Relaxed point defects in Ag2GeSe2S (Cmc21)

Each is one defect in a periodic cell, named by the atoms that it adds and removes. Nearby atoms may have rearranged, and its site needn't be the most stable one. Unless it was free, the lattice is the bulk crystal's, which may come from another functional.

One S vacancy (Ag16Ge8S7Se16, charge -2), loosely relaxed in r2SCAN:
47
Lattice="0 7.2306 -6.593 0 7.2306 6.593 12.2909 0 0" pbc="T T T"
S 6.15 8.247 -4.338
S 12.18 4.728 -4.209
Se 1.842 8.663 -4.22
Se 10.334 8.681 -4.155
Se 4.187 5.019 -4.053
Se 8.117 5.003 -4.022
Ge 6.155 6.1 -3.458
Ag 1.787 6.217 -3.441
Ag 4.161 9.654 -3.443
Ag 8.023 9.701 -3.312
Ag 10.425 6.263 -3.204
Ge 12.247 9.74 -3.091
S 6.164 6.2 -1.06
S 12.183 2.733 -1.03
Se 2.031 5.772 -0.832
Se 4.196 9.439 -0.758
Se 1.75 12.665 -0.76
Se 10.375 12.879 -0.759
Se 8.148 2.215 -0.706
Se 8.175 9.396 -0.684
Se 4.13 2.134 -0.625
Se 10.43 6.26 -0.583
Ge 6.173 8.357 -0.167
Ag 1.37 0.715 -0.121
Ag 10.673 0.902 -0.08
Ge 6.164 1.137 -0.131
Ag 8.093 4.814 -0.054
Ge 12.276 4.89 -0.09
Ag 11.229 8.87 -0.137
Ag 4.252 12.014 -0.108
Ag 7.983 11.98 -0.091
Ge 12.115 11.345 -0.029
Ag 4.402 4.676 0.051
Ag 2.086 8.061 0.28
S 12.273 4.617 2.143
S 6.1 8.24 2.225
Se 10.357 8.679 2.477
Se 8.12 5.037 2.603
Se 4.117 5.058 2.657
Se 1.922 8.776 2.737
Ge 6.132 6.101 3.145
Ag 1.563 6.227 3.315
Ag 10.655 6.19 3.281
Ag 7.943 9.684 3.264
Ge 12.199 9.892 3.26
Ag 4.428 9.783 3.4
S 6.137 6.234 5.537

One S vacancy (Ag16Ge8S7Se16, charge -1, atomic moments summing to 0.7 μB), loosely relaxed in r2SCAN:
47
Lattice="0 7.2306 -6.593 0 7.2306 6.593 12.2909 0 0" pbc="T T T"
S 6.148 8.244 -4.338
S 12.207 4.704 -4.24
Se 1.853 8.669 -4.207
Se 10.28 8.65 -4.167
Se 4.182 5.021 -4.043
Se 8.112 4.992 -4.013
Ge 6.153 6.1 -3.447
Ag 1.797 6.227 -3.402
Ag 4.198 9.669 -3.397
Ag 7.97 9.727 -3.285
Ag 10.419 6.226 -3.221
Ge 12.208 9.699 -3.243
S 6.172 6.201 -1.06
S 12.165 2.717 -1.037
Se 2.024 5.735 -0.818
Se 8.138 2.239 -0.701
Se 4.183 9.428 -0.735
Se 8.179 9.381 -0.678
Se 1.781 12.709 -0.726
Se 10.346 12.886 -0.72
Se 4.122 2.136 -0.619
Se 10.463 6.275 -0.602
Ag 1.386 0.766 -0.164
Ge 6.172 8.351 -0.164
Ag 11.331 8.905 -0.195
Ag 10.574 0.932 -0.136
Ge 6.156 1.133 -0.125
Ge 12.266 4.858 -0.098
Ge 12.138 11.411 -0.055
Ag 7.939 11.947 -0.069
Ag 4.289 11.995 -0.094
Ag 8.099 4.848 -0.021
Ag 4.429 4.675 0.052
Ag 2.09 8.017 0.304
S 12.215 4.607 2.181
S 6.105 8.237 2.227
Se 10.375 8.692 2.395
Se 8.13 5.048 2.618
Se 4.119 5.056 2.65
Se 1.94 8.752 2.75
Ge 6.131 6.104 3.148
Ge 12.219 9.865 3.232
Ag 1.575 6.195 3.333
Ag 10.636 6.261 3.343
Ag 7.953 9.668 3.268
Ag 4.448 9.792 3.412
S 6.14 6.239 5.536

One Se vacancy (Ag16Ge8S8Se15, charge -2), loosely relaxed in r2SCAN:
47
Lattice="0 7.2306 -6.593 0 7.2306 6.593 12.2909 0 0" pbc="T T T"
S 6.05 8.206 -4.386
Se 4.301 5.001 -4.257
Se 8.122 4.893 -3.963
Ge 0.368 9.595 -4.024
Ag 10.377 6.274 -3.599
Se 10.33 8.874 -3.536
Ge 6.197 6.067 -3.436
Ag 7.791 9.768 -3.399
Ag 1.949 5.216 -3.197
Ag 4.854 10.031 -3
Ag 1.849 1.29 -1.078
S 0.34 10.03 -1.103
S 6.223 6.197 -1.042
Se 10.447 5.73 -0.839
Se 8.012 9.479 -0.766
Se 10.417 13.095 -0.818
Se 8.201 2.166 -0.705
Se 4.285 2.367 -0.705
Se 1.949 5.763 -0.688
Se 4.004 9.213 -0.676
Ag 10.762 8.388 -0.574
Ag 4.319 11.784 -0.386
Se 2.058 13.207 -0.433
Ge 6.182 1.156 -0.157
Ag 8.113 4.74 -0.054
Ge 6.102 8.347 -0.139
Ge 0.086 11.965 -0.078
Ag 8.071 12.041 -0.027
S 12.248 2.426 0.072
Ge 0.004 4.67 0.137
Ag 4.37 4.908 0.065
Ag 1.395 8.17 0.208
Ag 10.05 0.721 0.632
Se 10.243 8.672 2.059
S 12.18 11.941 2.167
S 6.055 8.272 2.253
S 0.001 4.762 2.403
Se 8.091 5.056 2.573
Se 4.115 5.084 2.666
Se 1.741 8.752 2.733
Ge 6.13 6.155 3.144
Ag 10.468 6.401 3.205
Ag 4.148 9.778 3.214
Ag 8.07 9.477 3.263
Ge 11.847 9.863 3.453
Ag 1.664 6.269 3.557
S 6.171 6.251 5.524

One Ag vacancy (Ag15Ge8S8Se16, charge -1), loosely relaxed in r2SCAN:
47
Lattice="0 7.2306 -6.593 0 7.2306 6.593 12.2909 0 0" pbc="T T T"
S 6.152 8.228 -4.338
Se 1.918 8.655 -4.298
Se 4.185 4.994 -4.012
Se 8.128 5.016 -3.987
Se 10.334 8.642 -4.032
Ge 0.044 9.713 -3.494
Ge 6.145 6.098 -3.44
Ag 1.794 6.246 -3.352
Ag 4.221 9.642 -3.364
Ag 10.566 6.116 -3.318
Ag 7.943 9.723 -3.304
S 6.121 6.221 -1.054
S 0.008 9.862 -1.102
S 0.172 2.59 -1.041
Se 8.134 2.191 -0.695
Se 1.967 5.85 -0.744
Se 10.323 5.822 -0.704
Se 8.12 9.411 -0.687
Se 4.159 9.451 -0.717
Se 10.341 13.054 -0.669
Se 4.091 2.093 -0.602
Se 1.931 13.241 -0.601
Ge 0.014 4.71 -0.178
Ge 6.135 1.136 -0.141
Ag 10.634 1.153 -0.064
Ag 4.347 4.648 -0.058
Ge 6.123 8.355 -0.135
Ge 0.063 11.986 -0.148
Ag 4.264 12.006 -0.074
Ag 7.893 4.728 -0.009
Ag 10.577 8.346 0.002
Ag 1.731 8.361 -0.003
Ag 7.929 11.954 -0.019
S 0.012 4.631 2.208
S 6.095 8.233 2.248
S 0.043 11.835 2.244
Se 4.168 5.004 2.586
Se 8.123 5.031 2.606
Se 1.964 8.617 2.6
Se 10.333 8.656 2.611
Ge 6.131 6.095 3.164
Ge 0.019 9.743 3.219
Ag 10.568 6.12 3.315
Ag 7.89 9.715 3.284
Ag 1.75 6.105 3.394
Ag 4.343 9.724 3.419
S 6.153 6.221 5.538

One Ge vacancy (Ag16Ge7S8Se16, charge -4), relaxed in r2SCAN:
47
Lattice="0 7.2306 -6.593 0 7.2306 6.593 12.2909 0 0" pbc="T T T"
S 6.081 8.187 -4.313
S 12.228 4.745 -4.249
Se 4.205 4.914 -4.045
Se 8.108 4.939 -4.006
Se 10.684 8.978 -3.932
Se 1.578 8.769 -3.824
Ag 10.226 6.524 -3.586
Ag 3.987 9.545 -3.603
Ag 1.937 6.283 -3.535
Ag 8.206 9.312 -3.541
Ge 6.141 6.044 -3.426
S 6.16 6.207 -1.065
S 12.285 2.738 -1.031
S 0.015 9.924 -0.97
Se 10.355 5.937 -0.88
Se 4.12 9.365 -0.914
S 6.158 13.369 -0.917
Se 2.008 5.919 -0.849
Se 8.165 9.371 -0.84
Se 10.4 13.106 -0.755
Se 1.899 13.13 -0.723
Se 4.159 2.146 -0.601
Se 8.129 2.156 -0.638
Ge 6.132 8.437 -0.211
Ge 6.154 1.051 -0.095
Ge 0.029 4.918 -0.083
Ag 4.209 11.865 -0.131
Ag 8.1 11.888 -0.092
Ag 4.28 4.759 0.033
Ag 8.073 4.797 0.031
Ge 0.006 11.879 -0.023
Ag 1.643 8.372 0.084
Ag 10.683 8.37 0.09
Ag 10.65 1.031 0.244
Ag 1.522 1.08 0.275
S 0.058 4.613 2.076
S 6.122 8.181 2.146
Se 8.154 4.779 2.691
Se 4.19 4.976 2.672
Se 1.966 8.717 2.684
Se 10.324 8.656 2.688
Ge 6.22 6.028 3.201
Ag 10.618 6.022 3.164
Ag 1.649 6.123 3.219
Ge 12.274 9.842 3.256
Ag 7.819 9.638 3.355
Ag 4.479 9.653 3.407

One Ge vacancy (Ag16Ge7S8Se16, charge -3, atomic moments summing to 0.7 μB), relaxed in r2SCAN:
47
Lattice="0 7.2306 -6.593 0 7.2306 6.593 12.2909 0 0" pbc="T T T"
S 6.128 8.248 -4.286
Se 4.196 4.966 -4.029
Se 8.099 4.974 -4.016
Se 10.654 8.747 -4.03
Se 1.611 8.692 -3.943
Ag 1.841 6.22 -3.473
Ag 10.401 6.304 -3.464
Ge 6.142 6.091 -3.431
Ag 3.996 9.546 -3.44
Ag 8.256 9.496 -3.411
S 0.022 2.754 -1.095
S 0.001 9.913 -1.081
S 6.149 6.194 -1.047
Se 1.993 5.925 -0.822
Se 10.325 5.929 -0.82
Se 1.898 13.103 -0.76
Se 10.387 13.095 -0.752
Se 4.148 9.402 -0.748
Se 8.146 9.391 -0.732
Se 4.139 2.179 -0.596
Se 8.136 2.193 -0.605
Ge 6.141 8.375 -0.158
Ge 6.143 1.118 -0.082
Ge 0.015 4.908 -0.082
Ge 0.002 11.853 -0.088
Ag 8.05 11.949 -0.095
Ag 4.244 11.958 -0.109
Ag 1.59 8.388 0.047
Ag 1.537 1.083 0.144
Ag 10.709 1.095 0.06
Ag 4.275 4.764 0.051
Ag 8.034 4.793 0.052
Ag 10.73 8.381 0.065
S 0.009 4.486 2.058
S 6.138 8.205 2.246
S 12.266 11.893 2.279
Se 1.96 8.632 2.647
Se 8.145 4.945 2.694
Se 4.152 4.977 2.682
Se 10.327 8.618 2.656
Ge 6.156 6.045 3.175
Ag 10.727 6.021 3.2
Ag 1.544 6.056 3.198
Ge 12.286 9.783 3.204
Ag 4.383 9.691 3.388
Ag 7.906 9.692 3.376
S 6.157 6.216 5.592

One interstitial S atom (Ag16Ge8S9Se16, charge -2), relaxed in r2SCAN:
49
Lattice="0 7.2306 -6.593 0 7.2306 6.593 12.2909 0 0" pbc="T T T"
Ag 10.253 7.704 -5.59
S 6.098 8.227 -4.361
Se 1.814 8.756 -4.18
Se 8.024 4.897 -4.012
Se 4.14 5.046 -3.966
Ge 12.14 10.006 -3.677
Ag 10.481 5.808 -3.387
Ge 6.124 6.105 -3.415
Ag 4.199 9.668 -3.386
Ag 7.992 9.695 -3.425
Ag 1.739 6.313 -3.311
Se 10.335 8.455 -3.073
S 12.189 2.606 -1.478
S 0.266 10.067 -1.121
S 6.165 6.219 -1.039
Se 1.82 5.644 -0.785
Se 4.082 9.353 -0.758
Se 4.159 2.274 -0.706
Se 10.292 5.884 -0.736
Se 8.014 9.482 -0.722
Se 10.359 13.073 -0.712
Se 8.145 2.072 -0.643
Se 2.086 13.243 -0.455
Ag 10.699 8.477 -0.316
Ge 6.097 1.127 -0.165
Ag 1.604 1.358 -0.237
Ag 1.574 8.137 -0.216
Ag 8.024 4.671 -0.081
Ag 4.233 4.86 -0.056
Ge 6.09 8.371 -0.145
Ge 0.107 12.048 -0.131
Ag 7.889 12.001 -0.052
Ge 12.095 4.591 0.035
Ag 4.391 11.836 0.008
S 10.88 2.944 1.054
S 6.194 8.207 2.247
S 0.109 11.85 2.17
Se 2.125 8.651 2.318
Se 10.412 8.684 2.257
S 0.337 5.017 2.502
Se 4.229 5.012 2.582
Se 8.206 5.023 2.589
Ge 0.135 9.678 2.947
Ge 6.209 6.065 3.143
Ag 10.604 6.288 3.276
Ag 8.127 9.558 3.348
Ag 4.425 9.722 3.277
Ag 2.094 6.391 3.598
S 6.082 6.218 5.523

One interstitial S atom (Ag16Ge8S9Se16, charge -1, atomic moments summing to 0.8 μB), loosely relaxed in r2SCAN:
49
Lattice="0 7.2306 -6.593 0 7.2306 6.593 12.2909 0 0" pbc="T T T"
Ag 10.344 7.771 -5.646
S 6.124 8.221 -4.381
Se 1.824 8.755 -4.174
Se 8.041 4.891 -4.016
Se 4.153 5.045 -3.975
Ge 12.186 10.016 -3.633
Ag 10.46 5.849 -3.388
Ge 6.138 6.103 -3.43
Ag 4.239 9.665 -3.39
Ag 1.787 6.307 -3.315
Ag 7.877 9.735 -3.325
Se 10.331 8.433 -3.05
S 12.144 2.581 -1.426
S 6.179 6.219 -1.054
S 0.217 10.05 -1.101
Se 1.816 5.651 -0.788
Se 4.102 9.353 -0.766
Se 8.146 2.059 -0.701
Se 4.157 2.283 -0.701
Se 10.246 5.817 -0.711
Se 8.028 9.501 -0.668
Se 10.356 13.09 -0.723
Se 2.075 13.221 -0.491
Ag 10.668 8.408 -0.401
Ge 6.097 1.128 -0.184
Ag 1.627 1.343 -0.227
Ag 1.62 8.157 -0.204
Ag 4.25 4.87 -0.059
Ge 6.097 8.353 -0.137
Ge 0.091 12.061 -0.117
Ag 7.919 4.606 -0.043
Ge 12.115 4.556 0.018
Ag 4.396 11.832 0.008
Ag 7.871 12.042 -0.05
S 10.773 2.979 1.179
S 6.18 8.203 2.24
Se 10.445 8.668 2.204
S 0.099 11.879 2.196
Se 2.125 8.698 2.335
S 0.379 5.008 2.457
Se 4.227 5.005 2.576
Se 8.211 5.026 2.591
Ge 0.131 9.704 2.967
Ge 6.202 6.065 3.138
Ag 10.635 6.273 3.26
Ag 8.14 9.536 3.286
Ag 4.443 9.734 3.289
Ag 2.11 6.415 3.564
S 6.063 6.22 5.509

One interstitial Se atom (Ag16Ge8S8Se17, charge -2), loosely relaxed in r2SCAN:
49
Lattice="0 7.2306 -6.593 0 7.2306 6.593 12.2909 0 0" pbc="T T T"
Se 9.437 7.975 -4.56
S 5.793 8.184 -4.381
S 12.211 4.735 -4.271
Se 4.243 4.881 -4.055
Se 1.949 8.721 -4.112
Se 8.13 5.019 -3.971
Ag 2 6.168 -3.65
Ge 6.133 6.084 -3.477
Ag 7.667 9.568 -3.257
Ag 4.125 9.829 -3.228
Ag 10.693 6.339 -2.999
Ge 12.11 8.633 -2.969
S 6.168 6.28 -1.084
S 12.24 2.827 -1.034
Se 2.039 5.969 -0.982
Se 10.413 12.92 -0.929
Se 7.947 2.4 -0.784
S 0.084 9.757 -0.766
Se 8.172 9.507 -0.688
Ag 10.415 1.084 -0.562
Se 4.075 2.271 -0.608
Se 4.214 9.527 -0.629
Se 1.943 13.103 -0.641
Se 10.327 5.891 -0.5
Ge 6.194 8.415 -0.191
Ag 1.54 1.177 -0.088
Ge 6.071 1.209 -0.108
Ge 0.016 11.878 -0.057
Ag 4.384 12.104 -0.115
Ag 4.288 4.869 -0.019
Ge 0.152 4.986 -0.022
Ag 8.047 12.106 -0.007
Ag 7.848 4.846 0.176
Ag 1.908 8.283 0.187
Ag 10.508 8.398 0.247
S 0.484 4.76 2.132
Se 10.683 2.801 2.21
S 6.112 8.177 2.171
Se 4.136 5.111 2.626
Se 8.163 4.969 2.748
Se 2.061 8.911 2.713
Se 10.324 8.686 2.869
Ag 10.851 6.063 3.046
Ge 6.175 6.076 3.154
Ag 7.763 9.714 3.186
Ge 0.017 9.885 3.258
Ag 1.788 6.433 3.392
Ag 4.592 9.707 3.466
S 6.199 6.326 5.539

One interstitial Se atom (Ag16Ge8S8Se17, charge -1, atomic moments summing to 0.7 μB), loosely relaxed in r2SCAN:
49
Lattice="0 7.2306 -6.593 0 7.2306 6.593 12.2909 0 0" pbc="T T T"
Se 9.551 7.886 -4.703
S 5.977 8.277 -4.345
Se 4.248 4.983 -4.055
Se 1.907 8.757 -4.08
Se 8.137 5.057 -3.961
Ge 6.151 6.148 -3.454
Ag 1.967 6.24 -3.514
Ag 7.863 9.664 -3.288
Ag 4.205 9.783 -3.269
Ag 10.738 6.234 -3.108
Ge 12.142 8.565 -2.867
S 6.129 6.294 -1.072
S 12.274 2.804 -1.028
Se 2.036 5.942 -0.891
Se 10.372 12.929 -0.868
Se 7.977 2.399 -0.795
Se 4.163 9.514 -0.664
Se 8.147 9.495 -0.686
S 0.026 9.777 -0.723
Se 1.959 13.11 -0.715
Ag 10.404 1.079 -0.619
Se 4.087 2.27 -0.615
Se 10.286 5.887 -0.59
Ge 6.146 8.427 -0.172
Ag 1.609 1.162 -0.053
Ge 6.087 1.214 -0.119
Ge 0.086 4.964 -0.057
Ge 0.049 11.926 -0.074
Ag 4.366 12.066 -0.095
Ag 4.334 4.825 0.014
Ag 7.959 12.062 0.01
Ag 7.838 4.845 0.132
Ag 1.847 8.302 0.174
Ag 10.475 8.366 0.253
S 0.344 4.679 2.111
S 6.086 8.244 2.187
S 0.053 11.922 2.301
Se 10.584 2.766 2.361
Se 4.15 5.082 2.629
Se 8.132 5.068 2.718
Se 2.06 8.821 2.73
Se 10.332 8.687 2.846
Ag 10.807 6.052 3.095
Ge 6.136 6.144 3.166
Ag 7.786 9.785 3.193
Ag 1.768 6.32 3.282
Ge 0.04 9.841 3.251
Ag 4.553 9.805 3.443
S 6.171 6.327 5.555

One interstitial Ag atom (Ag17Ge8S8Se16, charge +1), relaxed in r2SCAN:
49
Lattice="0 7.2306 -6.593 0 7.2306 6.593 12.2909 0 0" pbc="T T T"
S 6.144 8.202 -4.388
Se 4.166 5.01 -3.993
Se 8.136 5.004 -3.958
Se 1.991 8.588 -3.967
Se 10.31 8.593 -3.985
Ge 6.148 6.095 -3.455
Ge 0.004 9.628 -3.387
Ag 4.399 9.716 -3.374
Ag 7.899 9.713 -3.385
Ag 1.781 6.092 -3.249
Ag 10.516 6.108 -3.213
S 6.161 6.234 -1.09
S 0.015 2.553 -1.046
S 0.013 9.818 -1.024
Se 4.248 9.523 -0.759
Se 8.037 9.524 -0.771
Se 4.169 2.211 -0.685
Se 8.132 2.203 -0.703
Se 1.986 13.026 -0.701
Se 10.309 13.03 -0.682
Se 1.976 5.794 -0.643
Se 10.335 5.812 -0.61
Ge 6.152 1.12 -0.151
Ge 6.145 8.337 -0.153
Ge 0.011 4.643 -0.111
Ag 1.992 8.432 -0.108
Ag 10.304 8.467 -0.123
Ge 0.004 11.966 -0.134
Ag 1.793 1.076 0.019
Ag 10.516 1.086 0.001
Ag 4.445 4.731 -0.024
Ag 7.863 4.718 -0.012
Ag 4.416 12.024 0.005
Ag 7.89 12.014 0.045
Ag 12.276 7.207 1.344
S 6.126 8.197 2.2
S 12.284 4.517 2.255
S 12.281 11.882 2.263
Se 4.173 5.006 2.578
Se 8.12 5.007 2.587
Se 2.001 8.683 2.632
Se 10.282 8.696 2.625
Ge 6.145 6.086 3.146
Ge 12.289 9.782 3.192
Ag 1.776 6.091 3.291
Ag 10.505 6.103 3.31
Ag 4.541 9.771 3.349
Ag 7.722 9.76 3.335
S 6.165 6.24 5.511

One interstitial Ge atom (Ag16Ge9S8Se16, charge +2), loosely relaxed in r2SCAN:
49
Lattice="0 7.2306 -6.593 0 7.2306 6.593 12.2909 0 0" pbc="T T T"
S 6.208 8.291 -4.334
Se 4.17 5.053 -4.054
Se 8.104 5.064 -4.01
Se 2 8.563 -3.993
Se 10.375 8.433 -3.903
Ge 6.122 6.131 -3.453
Ge 0.07 9.658 -3.367
Ag 1.782 6.055 -3.283
Ag 4.373 9.699 -3.314
Ag 8.082 9.838 -3.337
Ag 10.534 5.854 -3.231
S 0.088 2.623 -1.117
S 5.953 6.33 -1.098
S 12.228 9.794 -1.038
Se 8.029 2.308 -0.801
Se 4.119 2.244 -0.681
Se 10.281 5.686 -0.651
Se 2.008 5.888 -0.689
Se 4.12 9.549 -0.705
Se 8.076 9.467 -0.728
Se 1.954 13.003 -0.741
Se 10.283 13.025 -0.644
Ge 0.091 4.742 -0.182
Ge 6.069 8.435 -0.158
Ge 6.066 1.158 -0.072
Ag 10.403 8.257 -0.073
Ge 12.279 11.936 -0.141
Ag 4.424 12.048 -0.054
Ag 1.746 1.04 0.001
Ag 1.771 8.41 -0.009
Ag 7.786 11.96 0.002
Ag 10.913 0.977 0.077
Ag 4.362 4.725 0.086
Ag 7.362 4.739 0.161
Ge 9.59 3.339 1
S 12.245 4.508 2.208
S 6.088 8.307 2.224
S 0.052 11.797 2.218
Se 1.998 8.581 2.596
Se 10.341 8.578 2.559
Se 4.121 5.03 2.657
Se 8.127 5.183 2.662
Ge 0.026 9.675 3.102
Ag 8.005 9.748 3.066
Ge 6.044 6.2 3.162
Ag 1.635 6.091 3.273
Ag 4.329 9.79 3.313
Ag 10.83 6.188 3.448
S 6.159 6.32 5.527

One interstitial Ge atom (Ag16Ge9S8Se16, charge +1, atomic moments summing to 0.7 μB), loosely relaxed in r2SCAN:
49
Lattice="0 7.2306 -6.593 0 7.2306 6.593 12.2909 0 0" pbc="T T T"
S 6.13 8.317 -4.265
Se 4.16 5.027 -3.962
Se 8.078 5.071 -3.96
Se 2.017 8.555 -4.005
Se 10.406 8.41 -3.914
Ge 6.098 6.162 -3.409
Ge 0.074 9.634 -3.395
Ag 1.746 6.054 -3.319
Ag 8.052 9.682 -3.315
Ag 4.331 9.803 -3.31
Ag 10.52 5.827 -3.219
S 0.1 2.646 -1.131
S 5.971 6.407 -1.083
S 12.248 9.801 -1.058
Se 8.052 2.235 -0.728
Se 4.127 2.252 -0.688
Se 2.012 5.915 -0.721
Se 8.104 9.537 -0.712
Se 4.12 9.595 -0.715
Se 1.962 13.016 -0.712
Se 10.28 13.031 -0.686
Se 10.308 5.739 -0.638
Ge 0.108 4.759 -0.193
Ge 12.271 11.946 -0.17
Ge 6.09 8.527 -0.13
Ag 1.771 1.077 -0.025
Ge 6.05 1.132 -0.011
Ag 4.366 4.747 0.016
Ag 7.323 4.686 0.01
Ag 10.414 8.315 -0.038
Ag 1.79 8.424 -0.012
Ag 7.783 12.021 0.043
Ag 11.012 0.93 0.091
Ag 4.43 12.051 0.05
Ge 9.647 3.431 0.992
S 12.289 4.5 2.191
S 6.124 8.313 2.164
S 0.022 11.787 2.195
Se 8.19 4.963 2.523
Se 4.06 5.063 2.576
Se 1.995 8.574 2.594
Se 10.32 8.58 2.597
Ge 6.078 6.126 3.148
Ge 0.022 9.669 3.096
Ag 7.963 9.742 3.155
Ag 1.636 6.089 3.306
Ag 10.691 6.098 3.344
Ag 4.368 9.716 3.297
S 6.115 6.33 5.618

S in place of one Ag atom (Ag15Ge8S9Se16, charge +1), loosely relaxed in r2SCAN:
48
Lattice="0 7.2306 -6.593 0 7.2306 6.593 12.2909 0 0" pbc="T T T"
S 6.185 8.22 -4.412
Se 1.954 8.438 -4.219
Se 4.215 4.998 -4.076
Se 8.13 4.989 -4.01
Se 10.251 8.628 -3.941
Ge 6.17 6.117 -3.476
Ge 12.233 9.704 -3.523
Ag 4.428 9.713 -3.405
Ag 1.803 5.923 -3.267
Ag 7.799 9.798 -3.302
Ag 10.449 6.101 -3.165
S 11.987 2.8 -1.109
S 6.162 6.259 -1.111
S 0.206 9.831 -1.144
Se 4.141 9.441 -0.8
Se 10.293 12.976 -0.811
Se 8.253 2.221 -0.735
Se 2.003 5.859 -0.687
Se 8.106 9.506 -0.722
Se 4.218 2.264 -0.629
Se 10.279 5.999 -0.558
Se 1.961 13.078 -0.444
Ge 6.227 1.239 -0.207
Ge 12.262 4.856 -0.179
Ge 6.145 8.372 -0.2
Ag 7.877 4.715 -0.075
Ag 10.607 8.538 -0.089
Ge 12.175 11.868 -0.093
Ag 4.47 4.769 0.022
Ag 4.84 11.802 0.021
Ag 7.837 12.03 -0.018
Ag 10.603 0.951 0.109
S 1.3 0.604 0.213
Ag 1.812 8.319 0.171
S 0.102 4.607 2.238
S 6.101 8.248 2.167
S 12.182 11.87 2.257
Se 8.086 5.043 2.533
Se 10.327 8.628 2.527
Se 4.112 5.043 2.63
Se 1.98 8.722 2.733
Ge 6.121 6.133 3.115
Ag 10.556 6.104 3.177
Ge 12.238 9.761 3.21
Ag 7.904 9.679 3.254
Ag 4.482 9.759 3.406
Ag 1.79 6.227 3.452
S 6.177 6.341 5.451

Se in place of one Ag atom (Ag15Ge8S8Se17, charge +1), loosely relaxed in r2SCAN:
48
Lattice="0 7.2306 -6.593 0 7.2306 6.593 12.2909 0 0" pbc="T T T"
S 6.209 8.197 -4.402
Se 1.957 8.479 -4.206
Se 4.214 5.01 -4.056
Se 8.113 4.937 -3.973
Se 10.239 8.687 -3.9
Ge 12.239 9.752 -3.504
Ge 6.177 6.106 -3.445
Ag 4.489 9.716 -3.356
Ag 1.81 5.949 -3.276
Ag 7.755 9.809 -3.274
Ag 10.4 6.127 -3.19
S 11.728 2.884 -1.158
S 0.377 9.834 -1.16
S 6.195 6.238 -1.088
Se 10.27 12.856 -0.887
Se 4.141 9.384 -0.765
Se 8.32 2.146 -0.706
Se 1.999 5.822 -0.712
Se 8.107 9.518 -0.706
Se 4.291 2.263 -0.613
Se 10.283 6.099 -0.563
Se 1.995 13.057 -0.523
Ge 6.273 1.216 -0.193
Ag 7.994 4.669 -0.156
Ge 12.221 4.888 -0.192
Ge 6.165 8.356 -0.17
Ag 10.662 8.67 -0.147
Ge 12.203 11.865 -0.126
Ag 4.472 4.782 0.003
Ag 4.745 11.804 0.015
Ag 7.82 12.035 0.023
Se 1.214 0.749 0.089
Ag 10.589 0.723 0.219
Ag 1.873 8.224 0.327
S 0.078 4.64 2.222
S 6.089 8.235 2.192
S 12.168 11.897 2.224
Se 8.059 5.019 2.486
Se 10.308 8.648 2.46
Se 4.119 5.018 2.614
Se 1.974 8.797 2.839
Ge 6.118 6.114 3.118
Ag 10.464 6.126 3.113
Ge 12.181 9.794 3.201
Ag 7.916 9.619 3.316
Ag 1.822 6.226 3.362
Ag 4.546 9.797 3.433
S 6.161 6.309 5.47

Ag in place of one S atom (Ag17Ge8S7Se16, charge +1), relaxed in r2SCAN:
48
Lattice="0 7.2306 -6.593 0 7.2306 6.593 12.2909 0 0" pbc="T T T"
S 6.133 8.27 -4.359
S 12.28 4.722 -4.25
Se 1.949 8.658 -4.205
Se 10.318 8.692 -4.182
Se 4.185 5.043 -4.029
Se 8.117 5.045 -4.005
Ge 6.147 6.139 -3.456
Ge 0.003 9.731 -3.469
Ag 1.85 6.235 -3.37
Ag 10.449 6.263 -3.363
Ag 4.263 9.717 -3.368
Ag 7.966 9.741 -3.382
S 0.009 2.61 -1.063
S 6.148 6.253 -1.078
Ag 0.022 9.436 -0.902
Se 2.02 5.671 -0.835
Se 10.294 5.709 -0.825
Se 8.118 9.484 -0.754
Se 4.199 2.246 -0.731
Se 8.09 2.283 -0.703
Se 4.178 9.477 -0.739
Se 1.953 12.979 -0.678
Se 10.37 13.019 -0.642
Ag 1.841 1.063 -0.23
Ag 10.431 1.121 -0.187
Ge 6.152 8.373 -0.172
Ge 6.148 1.125 -0.129
Ge 0.004 4.72 -0.146
Ag 4.37 12.003 -0.051
Ge 0.006 11.811 -0.036
Ag 7.961 12.01 -0.021
Ag 4.488 4.732 0.094
Ag 7.832 4.784 0.106
Ag 2.218 7.934 0.238
Ag 10.09 7.986 0.228
S 12.283 4.632 2.192
S 6.159 8.237 2.194
Se 1.987 8.749 2.632
Se 10.308 8.742 2.641
Se 4.143 5.073 2.651
Se 8.172 5.081 2.663
Ge 6.153 6.121 3.163
Ge 0 9.839 3.169
Ag 1.657 6.213 3.349
Ag 4.477 9.78 3.273
Ag 7.823 9.784 3.3
Ag 10.652 6.212 3.388
S 6.17 6.25 5.54

Ag in place of one S atom (Ag17Ge8S7Se16, charge -1), loosely relaxed in r2SCAN:
48
Lattice="0 7.2306 -6.593 0 7.2306 6.593 12.2909 0 0" pbc="T T T"
S 6.152 8.282 -4.369
Se 1.966 8.618 -4.357
Se 10.346 8.632 -4.332
S 0.004 4.857 -4.101
Se 4.195 5.043 -4.055
Se 8.115 5.038 -4.025
Ge 6.153 6.136 -3.486
Ag 8.113 9.72 -3.463
Ag 4.187 9.685 -3.426
Ag 1.938 6.316 -3.261
Ag 10.38 6.315 -3.253
Ge 0.024 9.503 -3.31
S 0.001 2.665 -1.069
S 6.15 6.277 -1.097
Se 8.097 2.271 -0.756
Ag 0.019 9.37 -0.81
Se 4.173 9.522 -0.755
Se 8.088 9.529 -0.784
Se 4.193 2.258 -0.721
Se 2.035 5.705 -0.739
Se 10.274 5.737 -0.719
Se 1.852 12.922 -0.735
Se 10.428 12.952 -0.693
Ag 1.745 1.012 -0.344
Ag 10.528 1.047 -0.323
Ge 6.135 8.407 -0.196
Ge 6.153 1.155 -0.149
Ge 0.004 4.748 -0.062
Ag 4.254 12.104 -0.108
Ag 8.034 12.095 -0.072
Ag 4.522 4.736 0.106
Ag 7.798 4.745 0.103
Ge 12.283 11.661 0.132
Ag 2.251 7.997 0.301
Ag 10.027 8.061 0.252
S 0.004 4.511 2.201
S 6.128 8.242 2.174
Se 4.138 5.078 2.666
Se 8.177 5.103 2.661
Se 10.341 8.742 2.694
Se 1.961 8.766 2.708
Ge 6.151 6.12 3.154
Ag 7.844 9.758 3.237
Ge 12.285 9.947 3.207
Ag 1.55 6.184 3.28
Ag 10.765 6.167 3.331
Ag 4.463 9.787 3.292
S 6.157 6.268 5.536
